Relaxed structures: In0.1875Ga0.8125As0.25Sb0.75/In0.125Al0.875As0.125Sb0.875 on GaSb(001)

Each layer is strained to the substrate's lattice, and an alloy is one quasirandom cell.

A superlattice of the two layers (Al21As9Ga19In8Sb39), relaxed in r2SCAN:
96
Lattice="8.6394 0 0 0 8.6394 0 0 0 36.6603" pbc="T T T"
Ga 0.067 4.277 0.609
Ga 4.269 4.271 0.688
In 0.12 0.025 0.763
Ga 4.204 0.052 0.847
Sb 6.506 4.203 2.093
Sb 2.152 4.313 2.245
Sb 6.423 0.116 2.274
As 2.223 0.033 2.37
Ga 2.192 6.557 3.718
Ga 2.111 2.119 3.776
Ga 6.57 2.213 3.826
In 6.458 6.426 3.75
As 0.026 2.242 5.186
Sb 4.328 2.169 5.28
Sb 0.102 6.404 5.301
Sb 4.231 6.49 5.399
In 0.008 0.135 6.775
Ga 0.038 4.187 6.754
Ga 4.296 4.28 6.84
Ga 4.313 0.055 6.87
Sb 2.16 4.25 8.349
Sb 6.486 4.272 8.322
Sb 6.416 0.045 8.437
Sb 2.224 0.058 8.452
Ga 2.178 6.442 9.816
Ga 6.458 6.456 9.839
Ga 2.183 2.193 9.993
Ga 6.448 2.182 9.994
As 0.018 2.236 11.27
Sb 0.009 6.402 11.299
As 4.287 2.162 11.368
Sb 4.304 6.472 11.401
In 0.102 0.109 12.828
Ga 0.011 4.2 12.754
Ga 4.31 4.18 12.79
Ga 4.211 0.138 12.853
Sb 6.4 0.147 14.331
Sb 6.488 4.18 14.279
Sb 2.156 4.283 14.302
As 2.235 0.068 14.391
Ga 2.199 6.569 15.709
In 6.435 6.478 15.837
Ga 2.114 2.111 15.852
Ga 6.552 2.167 15.981
As 0.05 2.199 17.284
Sb 0.131 6.431 17.321
Sb 4.287 2.145 17.41
Sb 4.18 6.515 17.46
Al 0.056 4.19 18.756
In 0.097 0.097 18.9
Al 4.269 4.308 18.923
Al 4.186 0.032 19.025
Sb 6.526 4.298 20.345
Sb 2.113 4.27 20.443
As 2.211 0.043 20.516
Sb 6.418 0.018 20.472
Al 2.146 6.57 21.837
Al 6.504 6.451 21.929
Al 2.156 2.064 21.959
Al 6.491 2.185 21.986
Sb 4.291 6.476 23.407
Sb 4.315 2.156 23.503
Sb 0.038 6.493 23.452
Sb 0.01 2.145 23.554
Al 4.29 4.345 24.992
Al 4.306 8.606 25.006
Al 0.033 4.364 25.051
Al 0.011 8.592 25.072
Sb 6.446 4.435 26.529
Sb 6.452 8.519 26.548
Sb 2.196 4.349 26.608
Sb 2.183 8.61 26.619
Al 2.184 2.169 28.117
In 6.457 2.154 28.13
Al 2.273 6.47 28.215
Al 6.344 6.482 28.229
Sb 8.636 6.408 29.619
Sb 0.094 2.229 29.722
As 4.297 6.505 29.694
Sb 4.224 2.136 29.785
Al 4.309 4.449 31.12
Al 4.218 8.512 31.229
Al 0.003 4.356 31.273
In 0.098 8.6 31.329
Sb 2.215 4.37 32.735
Sb 6.419 4.352 32.755
As 2.294 8.578 32.806
Sb 6.365 8.607 32.81
Al 2.227 2.063 34.118
Al 6.415 2.161 34.294
Al 2.221 6.563 34.261
Al 6.43 6.478 34.374
Sb 0.063 2.188 35.655
Sb 4.247 2.12 35.835
Sb 0.043 6.433 35.764
Sb 4.283 6.518 35.953
